Relaxed point defects in NaIrSSe (P3m1)

Each is one defect in a periodic cell, named by the atoms that it adds and removes. Nearby atoms may have rearranged, and its site needn't be the most stable one. Unless it was free, the lattice is the bulk crystal's, which may come from another functional.

Na in place of one Se atom (Ir12Na13S12Se11, charge -1), loosely relaxed in r2SCAN+rVV10:
48
Lattice="7.4211 0 -6.367 -3.7106 6.4269 -6.367 3.7106 6.4269 6.367" pbc="T T T"
Ir 4.058 6.636 -9.5
Se 3.698 4.381 -8.559
Se 1.947 7.489 -8.517
Na 5.8 7.528 -7.567
Na 5.521 3.204 -6.438
Na 3.482 6.278 -6.405
Na 0.012 6.41 -6.427
Na 5.449 9.882 -6.442
Na 7.325 12.832 -6.291
S 5.263 11.708 -4.743
S 5.565 5.384 -4.616
S 3.688 8.538 -4.587
S 7.396 8.576 -4.644
S 3.687 2.132 -4.525
S 7.468 2.12 -4.5
S 1.838 5.33 -4.5
S -1.849 5.421 -4.489
S -0.037 8.537 -4.465
Ir 5.547 9.677 -3.461
Ir 5.576 3.202 -3.423
Ir 3.693 6.431 -3.398
Ir 7.425 6.419 -3.421
Ir -0.056 6.452 -3.37
Ir 1.841 9.63 -3.376
Ir 1.837 3.214 -3.345
Se 5.572 7.528 -2.183
Se -0.045 4.278 -2.093
Se 3.727 4.288 -2.12
Se 7.388 4.283 -2.148
Se 1.85 7.492 -2.097
Se 9.237 7.512 -2.113
Se 0.001 10.66 -2.055
Se 3.723 10.698 -2.129
Se 1.857 1.072 -2.048
Na 5.56 3.228 -0.056
Na 7.284 6.453 -0.101
Na 5.595 9.614 -0.084
Na 1.878 3.166 -0.042
Na 0.347 6.212 0.017
Na 3.756 6.437 -0.048
Na 1.935 9.685 -0.038
S 1.918 5.32 1.895
S 5.525 5.363 1.883
S 3.721 8.552 1.864
Ir 1.847 3.129 3.011
Ir 7.418 6.428 2.999
Ir 1.839 9.662 2.96
Ir 3.705 6.4 3.056

Na in place of one Ir atom (Ir11Na13S12Se12, charge -2), relaxed in r2SCAN+rVV10:
48
Lattice="7.4211 0 -6.367 -3.7106 6.4269 -6.367 3.7106 6.4269 6.367" pbc="T T T"
Na 3.716 6.427 -12.69
Na 3.707 6.419 -9.777
Se 3.7 4.112 -8.305
Se 1.714 7.586 -8.307
Se 5.708 7.568 -8.315
Na 3.705 6.423 -6.492
Na 5.545 3.224 -6.406
Na 0.02 6.437 -6.405
Na 5.562 9.614 -6.408
S 7.424 2.365 -4.688
S -1.662 5.238 -4.684
S 5.378 11.676 -4.684
S 3.704 2.124 -4.501
S 1.865 5.355 -4.529
S 5.563 5.368 -4.531
S -0.009 8.588 -4.504
S 3.704 8.561 -4.531
S 7.443 8.566 -4.502
Ir 5.554 3.233 -3.372
Ir 0.024 6.425 -3.369
Ir 3.708 6.424 -3.367
Ir 1.855 9.635 -3.351
Ir 5.553 9.619 -3.375
Ir 1.857 3.209 -3.35
Ir 7.423 6.423 -3.35
Se 1.854 1.065 -2.069
Se 0.003 4.3 -2.098
Se 3.712 4.293 -2.089
Se 7.4 4.275 -2.097
Se 1.863 7.489 -2.087
Se 5.554 7.494 -2.092
Se 9.28 7.488 -2.065
Se 0.002 10.711 -2.069
Se 3.722 10.693 -2.098
Na 1.87 3.243 -0.053
Na 7.386 6.425 -0.052
Na 5.554 3.218 -0.016
Na 0.009 6.431 -0.015
Na 3.711 6.424 -0.022
Na 1.874 9.61 -0.049
Na 5.568 9.624 -0.014
S 1.867 5.36 1.86
S 5.556 5.353 1.859
S 3.716 8.558 1.859
Ir 1.858 3.232 3.02
Ir 3.712 6.426 3.029
Ir 7.399 6.418 3.016
Ir 1.868 9.618 3.02

Ir in place of one S atom (Ir13Na12S11Se12, charge +1, atomic moments summing to 1.9 μB), relaxed in r2SCAN+rVV10:
48
Lattice="7.4211 0 -6.367 -3.7106 6.4269 -6.367 3.7106 6.4269 6.367" pbc="T T T"
Ir 3.709 6.438 -9.749
Se 1.832 7.525 -8.472
Se 5.574 7.528 -8.469
Se 3.691 4.292 -8.423
Na 5.505 3.272 -6.464
Na 1.827 3.253 -6.392
Na -0.021 6.452 -6.394
Na 3.69 6.469 -6.39
Na 5.579 9.65 -6.394
S 3.692 2.187 -4.524
Ir 7.421 2.178 -4.453
S -1.846 5.368 -4.507
S 1.855 5.392 -4.507
S 5.555 5.411 -4.524
S 0.021 8.601 -4.533
S 3.713 8.605 -4.507
S 7.425 8.604 -4.508
S 5.56 11.802 -4.53
Ir 5.546 3.261 -3.384
Ir 0.006 6.452 -3.358
Ir 3.711 6.463 -3.355
Ir 7.418 6.47 -3.361
Ir 1.857 9.671 -3.364
Ir 5.561 9.678 -3.357
Ir 1.855 3.247 -3.345
Se 1.864 1.098 -2.094
Se -0.001 4.321 -2.084
Se 3.692 4.342 -2.063
Se 7.425 4.329 -2.107
Se 1.853 7.535 -2.095
Se 5.56 7.536 -2.095
Se 9.269 7.524 -2.087
Se 0.039 10.749 -2.063
Se 3.703 10.748 -2.101
Na 1.921 3.269 -0.101
Na 5.578 3.264 -0.03
Na 0.017 6.45 -0.034
Na 3.721 6.49 -0.025
Na 7.416 6.474 -0.04
Na 1.869 9.646 -0.019
S 1.87 5.409 1.846
S 5.566 5.393 1.849
S 3.71 8.604 1.885
Ir 1.876 3.259 2.975
Ir 3.71 6.457 3.019
Ir 7.411 6.457 2.993
Ir 1.851 9.675 3.027
Na 3.714 6.386 6.269

Ir in place of one S atom (Ir13Na12S11Se12, charge +3, atomic moments summing to 1.8 μB), loosely relaxed in r2SCAN+rVV10:
48
Lattice="7.4211 0 -6.367 -3.7106 6.4269 -6.367 3.7106 6.4269 6.367" pbc="T T T"
Ir 3.699 6.46 -9.726
Se 3.686 4.338 -8.514
Se 1.844 7.527 -8.505
Se 5.532 7.527 -8.494
Na 5.38 3.1 -6.512
Na 7.414 0.075 -6.354
Na -0.004 6.365 -6.377
Na 3.618 6.491 -6.41
Na 1.87 9.642 -6.37
Na 5.577 9.636 -6.373
Ir 7.452 3.997 -4.693
S 5.474 5.426 -4.617
S 3.66 2.12 -4.482
S -1.85 5.374 -4.459
S 0.048 8.526 -4.477
S 3.714 8.553 -4.483
S 7.429 8.586 -4.502
S 5.555 11.802 -4.509
S 1.838 5.341 -4.444
Ir 7.414 6.413 -3.463
Ir 5.492 3.15 -3.429
Ir -1.731 9.585 -3.367
Ir 5.583 9.643 -3.357
Ir 1.842 3.194 -3.295
Ir -0.005 6.411 -3.302
Ir 3.681 6.411 -3.312
Ir 1.867 9.626 -3.332
Se 1.843 1.03 -2.075
Se 7.431 4.236 -2.085
Se 3.712 4.28 -2.073
Se 1.863 7.502 -2.058
Se 5.605 7.487 -2.121
Se 9.238 7.451 -2.12
Se 3.73 10.697 -2.084
Se -0.025 4.255 -2.036
Se 0.053 10.711 -2.034
Na 2.034 3.062 -0.126
Na -0.015 6.513 -0.128
Na 7.405 6.405 -0.012
Na 3.808 6.484 -0.05
Na 1.908 9.646 0.003
Na 5.518 9.662 0.005
S 1.915 5.477 1.694
S 5.577 5.337 1.883
S 3.717 8.553 1.914
Ir 3.73 6.382 3.048
Ir 7.414 6.411 3.034
Ir 1.833 9.637 3.041

Ir in place of one S atom (Ir13Na12S11Se12, charge +2, atomic moments summing to 1 μB), loosely relaxed in r2SCAN+rVV10:
48
Lattice="7.4211 0 -6.367 -3.7106 6.4269 -6.367 3.7106 6.4269 6.367" pbc="T T T"
Ir 3.71 6.467 -9.715
Se 3.68 4.347 -8.523
Se 1.84 7.532 -8.514
Se 5.523 7.544 -8.489
Na 5.298 3.068 -6.532
Na 1.804 3.239 -6.361
Na 0.019 6.371 -6.357
Na 3.619 6.507 -6.415
Na 1.876 9.635 -6.368
Na 5.571 9.649 -6.386
Na 7.415 0.1 -6.35
Ir 7.411 3.932 -4.857
S 5.456 5.408 -4.612
S 3.649 2.135 -4.505
S 0.051 8.549 -4.456
S 3.718 8.554 -4.487
S 7.443 8.568 -4.522
S 5.559 11.806 -4.532
S 1.843 5.349 -4.43
S -1.835 5.383 -4.45
Ir 7.409 6.385 -3.465
Ir 5.485 3.177 -3.417
Ir 5.597 9.646 -3.365
Ir 1.845 3.197 -3.281
Ir 0.001 6.429 -3.273
Ir 3.684 6.419 -3.296
Ir 1.881 9.623 -3.322
Se 1.853 1.026 -2.077
Se 7.411 4.239 -2.122
Se 3.708 4.286 -2.061
Se 9.235 7.434 -2.127
Se 5.615 7.49 -2.122
Se 3.748 10.707 -2.088
Se -0.025 4.253 -2.01
Se 1.872 7.511 -2.034
Se 0.063 10.697 -2.019
Na 2.097 3.019 -0.12
Na -0.026 6.542 -0.124
Na 7.392 6.38 -0.021
Na 3.795 6.481 -0.027
Na 1.916 9.672 0.007
S 1.922 5.383 1.752
S 5.581 5.331 1.886
S 3.72 8.558 1.914
Ir 1.946 3.214 3.008
Ir 7.417 6.421 3.02
Ir 3.746 6.388 3.051
Ir 1.834 9.636 3.054

Ir in place of one Na atom (Ir13Na11S12Se12, charge +1, atomic moments summing to 0.8 μB), loosely relaxed in r2SCAN+rVV10:
48
Lattice="7.4211 0 -6.367 -3.7106 6.4269 -6.367 3.7106 6.4269 6.367" pbc="T T T"
Ir 3.725 6.4 -9.838
Se 3.7 4.303 -8.473
Se 1.861 7.473 -8.53
Se 5.573 7.463 -8.511
Na 5.477 3.302 -6.424
Na -0.068 6.364 -6.416
Na 3.7 6.442 -6.395
Na 1.89 9.601 -6.436
Na 5.672 9.648 -6.433
Ir 6.579 0.518 -6.03
S 7.332 2.104 -4.581
S 0.038 8.506 -4.57
S 3.767 8.543 -4.558
S 5.566 11.888 -4.627
S 3.687 2.175 -4.533
S -1.796 5.266 -4.487
S 1.893 5.339 -4.485
S 5.628 5.386 -4.479
S 7.531 8.524 -4.452
Ir 5.58 3.209 -3.403
Ir 0.029 6.389 -3.355
Ir 1.878 9.617 -3.422
Ir 5.622 9.606 -3.42
Ir 1.886 3.198 -3.313
Ir 3.757 6.422 -3.348
Ir 7.465 6.396 -3.271
Se 0.026 10.661 -2.156
Se 3.745 10.696 -2.194
Se 1.886 1.016 -2.097
Se 7.473 4.203 -2.111
Se 3.756 4.275 -2.073
Se 1.884 7.505 -2.118
Se 5.581 7.532 -2.091
Se 0.048 4.287 -2.016
Se 9.456 7.395 -1.951
Na 1.881 3.117 -0.077
Na 7.328 6.47 -0.086
Na 0.048 6.436 -0.015
Na 3.681 6.447 -0.028
Na 1.85 9.678 -0.029
Na 5.512 9.673 -0.013
S 5.579 5.338 1.78
S 1.869 5.352 1.864
S 3.73 8.571 1.928
Ir 1.905 3.168 2.932
Ir 7.429 6.425 2.92
Ir 3.755 6.386 3.006
Ir 1.908 9.624 3.123

One interstitial Na atom (Ir24Na25S24Se24, charge +1), relaxed in r2SCAN+rVV10:
97
Lattice="0 0 12.734 11.1317 6.4269 0 0 12.8538 0" pbc="T T T"
Na 1.848 1.076 0.696
S 3.781 2.184 1.837
S 11.055 8.613 1.839
S 1.852 11.699 1.836
S 9.237 5.335 1.872
S 1.853 5.398 1.874
S 5.566 5.363 1.874
S 3.713 8.562 1.875
S 7.411 8.568 1.875
S 5.6 11.76 1.873
S 9.271 11.79 1.871
S 7.427 14.994 1.87
S 11.124 14.989 1.87
Ir 1.853 3.224 2.98
Ir 5.582 3.222 3.029
Ir 3.713 6.431 3.033
Ir 7.416 6.428 3.032
Ir 11.122 6.421 2.979
Ir 1.853 9.623 3.029
Ir 5.567 9.636 3.033
Ir 9.26 9.651 3.031
Ir 3.719 12.851 2.979
Ir 7.425 12.854 3.031
Ir 11.128 12.858 3.031
Ir 9.275 16.062 3.03
Se 1.856 1.072 4.231
Se 0.015 4.278 4.275
Se 3.699 4.275 4.274
Se 1.855 7.499 4.304
Se 5.567 7.498 4.31
Se 9.293 7.492 4.275
Se 0.001 10.728 4.274
Se 3.709 10.729 4.274
Se 7.421 10.714 4.306
Se 5.553 13.917 4.273
Se 9.278 13.926 4.304
Se 7.424 17.138 4.303
Na 0.012 0.007 6.337
Na 1.856 3.199 6.337
Na 5.55 3.207 6.332
Na 0.003 6.415 6.332
Na 3.706 6.413 6.335
Na 7.434 6.429 6.335
Na 9.29 9.629 6.333
Na 1.857 9.657 6.332
Na 5.555 9.651 6.335
Na 3.697 12.861 6.336
Na 7.409 12.857 6.333
Na 9.284 16.076 6.332
S 0.005 2.14 8.23
S 1.855 5.343 8.214
S 5.567 5.354 8.202
S 9.285 5.361 8.214
S 0.004 8.57 8.196
S 3.707 8.567 8.202
S 7.419 8.571 8.201
S 1.852 11.788 8.229
S 5.553 11.788 8.214
S 9.273 11.776 8.197
S 3.705 14.991 8.229
S 7.414 15 8.197
Ir 1.857 3.217 9.387
Ir 5.573 3.218 9.366
Ir 3.713 6.426 9.36
Ir 7.421 6.428 9.359
Ir 11.127 6.425 9.387
Ir 1.856 9.632 9.365
Ir 5.565 9.639 9.359
Ir 9.269 9.643 9.365
Ir 3.714 12.851 9.387
Ir 7.423 12.856 9.356
Ir 11.129 12.854 9.355
Ir 9.278 16.064 9.355
Se 3.734 4.299 10.63
Se 1.855 7.49 10.629
Se 5.568 7.499 10.625
Se 9.255 7.509 10.629
Se 0.001 10.686 10.627
Se 3.714 10.687 10.63
Se 7.417 10.717 10.629
Se 11.112 10.726 10.628
Se 5.59 13.937 10.629
Se 9.278 13.925 10.619
Se 7.432 17.141 10.63
Se 1.857 1.071 10.661
Na 1.847 3.643 12.609
Na 4.082 12.65 12.611
Na 10.765 19.055 12.606
Na 5.596 3.234 12.686
Na 7.371 6.43 12.711
Na 3.738 6.469 12.711
Na 1.858 9.603 12.686
Na 5.588 9.597 12.711
Na 9.243 9.655 12.686
Na 7.474 12.856 12.699
Na 11.101 12.899 12.7
Na 9.252 16.017 12.699

Se in place of one Ir atom (Ir23Na24S24Se25, charge +1), relaxed in r2SCAN+rVV10:
96
Lattice="0 0 12.734 11.1317 6.4269 0 0 12.8538 0" pbc="T T T"
S 0 2.331 1.711
S 9.12 5.265 1.707
S 2.023 11.685 1.709
S 3.717 2.145 1.824
S 0 8.555 1.818
S 7.408 8.575 1.816
S 1.863 5.353 1.853
S 5.565 5.368 1.857
S 3.702 8.559 1.856
S 5.568 11.791 1.854
S 9.264 11.777 1.857
S 7.431 14.988 1.856
Ir 1.855 3.221 2.984
Ir 5.566 3.213 2.993
Ir 0.001 6.425 2.993
Ir 3.712 6.424 3.012
Ir 7.413 6.426 2.98
Ir 1.865 9.632 2.979
Ir 5.566 9.64 2.993
Ir 9.273 9.648 2.981
Ir 3.717 12.847 2.985
Se 0.002 12.853 2.953
Ir 7.421 12.855 3.011
Ir 9.273 16.061 2.981
Se 1.883 1.088 4.29
Se -0.001 4.288 4.266
Se 3.708 4.272 4.269
Se 7.423 4.285 4.263
Se 1.846 7.505 4.268
Se 5.577 7.505 4.27
Se 9.23 7.524 4.29
Se 0.005 10.661 4.289
Se 3.716 10.706 4.267
Se 7.423 10.698 4.267
Se 5.553 13.927 4.268
Se 9.29 13.93 4.27
Na 1.846 3.245 6.338
Na 3.71 6.427 6.324
Na 7.396 6.406 6.341
Na 1.882 9.627 6.34
Na 5.574 9.633 6.33
Na 9.28 9.67 6.34
Na 3.732 12.829 6.337
Na 7.422 12.852 6.323
Na 11.13 12.861 6.329
Na 5.56 16.062 6.327
Na 9.248 16.056 6.34
Na 11.126 6.423 6.382
S 3.701 2.136 8.193
S 1.854 5.36 8.196
S 5.561 5.353 8.198
S 9.27 5.353 8.211
S 3.711 8.565 8.197
S 7.426 8.561 8.202
S 11.129 8.569 8.207
S 1.854 11.779 8.207
S 5.569 11.78 8.195
S 9.273 11.784 8.197
S 7.417 14.992 8.198
S 11.127 15.003 8.201
Ir 5.566 3.213 9.349
Ir 0 -0.001 9.366
Ir 1.858 3.219 9.356
Ir -0.001 6.425 9.351
Ir 3.711 6.426 9.356
Ir 7.415 6.424 9.365
Ir 1.858 9.634 9.36
Ir 5.565 9.64 9.351
Ir 9.275 9.644 9.36
Ir 3.717 12.851 9.356
Ir 7.422 12.852 9.356
Ir 9.272 16.063 9.365
Se 0.003 4.291 10.615
Se 3.72 4.285 10.621
Se 7.414 4.28 10.623
Se 1.855 7.49 10.622
Se 5.561 7.504 10.624
Se 9.276 7.5 10.628
Se 0.002 10.708 10.628
Se 3.719 10.709 10.615
Se 7.416 10.713 10.622
Se 1.863 13.927 10.624
Se 5.573 13.93 10.62
Se 9.279 13.917 10.624
Na 1.896 3.252 12.637
Na 7.369 6.442 12.637
Na 1.872 9.584 12.636
Na 9.238 9.681 12.637
Na 0.006 12.854 12.638
Na 3.769 12.87 12.637
Na 9.265 16.012 12.638
Na 5.59 3.227 12.68
Na -0.001 6.393 12.677
Na 3.71 6.424 12.681
Na 5.536 9.657 12.677
Na 7.42 12.852 12.681

One Na vacancy (Ir24Na23S24Se24, charge -1), relaxed in r2SCAN+rVV10:
95
Lattice="0 0 12.734 11.1317 6.4269 0 0 12.8538 0" pbc="T T T"
S 1.85 5.346 1.845
S 5.574 5.357 1.844
S 3.702 8.575 1.845
S 5.556 11.784 1.844
S 9.277 11.774 1.843
S 7.424 15.002 1.844
S 3.702 2.136 1.855
S 9.283 5.361 1.87
S 7.427 8.565 1.854
S 11.13 8.559 1.87
S 1.844 11.787 1.87
S 11.129 15.004 1.855
Ir 0.001 0 3.012
Ir 1.851 3.209 3.022
Ir 5.565 3.213 3.007
Ir -0.001 6.428 3.007
Ir 3.711 6.426 3.001
Ir 7.427 6.425 3.021
Ir 1.854 9.647 3.021
Ir 5.568 9.641 3.007
Ir 9.281 9.639 3.021
Ir 3.706 12.849 3.021
Ir 7.422 12.854 3.002
Ir 9.275 16.072 3.021
Se 0.003 4.291 4.282
Se 3.722 4.293 4.28
Se 7.417 4.283 4.282
Se 1.859 7.487 4.278
Se 5.557 7.503 4.279
Se 9.279 7.5 4.293
Se 0.001 10.712 4.293
Se 3.718 10.707 4.282
Se 7.414 10.72 4.282
Se 1.858 13.924 4.294
Se 5.58 13.93 4.282
Se 9.276 13.914 4.282
Na 0 0 6.326
Na 1.864 3.224 6.33
Na 5.565 3.212 6.334
Na 0.001 6.428 6.334
Na 3.71 6.427 6.333
Na 7.407 6.429 6.329
Na 1.859 9.626 6.33
Na 5.566 9.639 6.334
Na 9.269 9.652 6.33
Na 3.725 12.854 6.33
Na 7.421 12.854 6.335
Na 9.269 16.055 6.33
S 3.711 2.142 8.216
S 1.856 5.368 8.215
S 5.551 5.351 8.215
S 9.267 5.353 8.197
S 3.718 8.56 8.216
S 7.418 8.57 8.216
S 11.13 8.575 8.199
S 1.86 11.778 8.197
S 5.576 11.776 8.217
S 9.273 11.795 8.216
S 7.409 14.987 8.217
S 11.128 14.993 8.216
Ir 1.855 3.208 9.368
Ir 5.565 3.214 9.382
Ir 0.001 6.427 9.383
Ir 3.711 6.426 9.389
Ir 7.426 6.429 9.368
Ir 1.85 9.644 9.369
Ir 5.567 9.639 9.383
Ir 9.278 9.636 9.368
Ir 0.001 12.852 9.357
Ir 3.705 12.854 9.368
Ir 7.422 12.853 9.389
Ir 9.281 16.072 9.368
Se 0.003 4.279 10.642
Se 7.428 4.289 10.642
Se 9.297 7.49 10.629
Se 0 10.732 10.63
Se 3.707 10.714 10.642
Se 1.841 13.914 10.63
Se 3.706 4.278 10.654
Se 1.855 7.508 10.654
Se 5.577 7.496 10.654
Se 7.43 10.704 10.654
Se 5.558 13.923 10.653
Se 9.282 13.936 10.653
Na 1.803 3.123 12.703
Na 5.564 3.212 12.699
Na 0 6.428 12.699
Na 3.711 6.426 12.698
Na 7.524 6.425 12.702
Na 9.33 9.55 12.703
Na 5.567 9.639 12.699
Na 1.802 9.73 12.702
Na 3.606 12.851 12.702
Na 7.421 12.854 12.697
Na 9.325 16.158 12.704
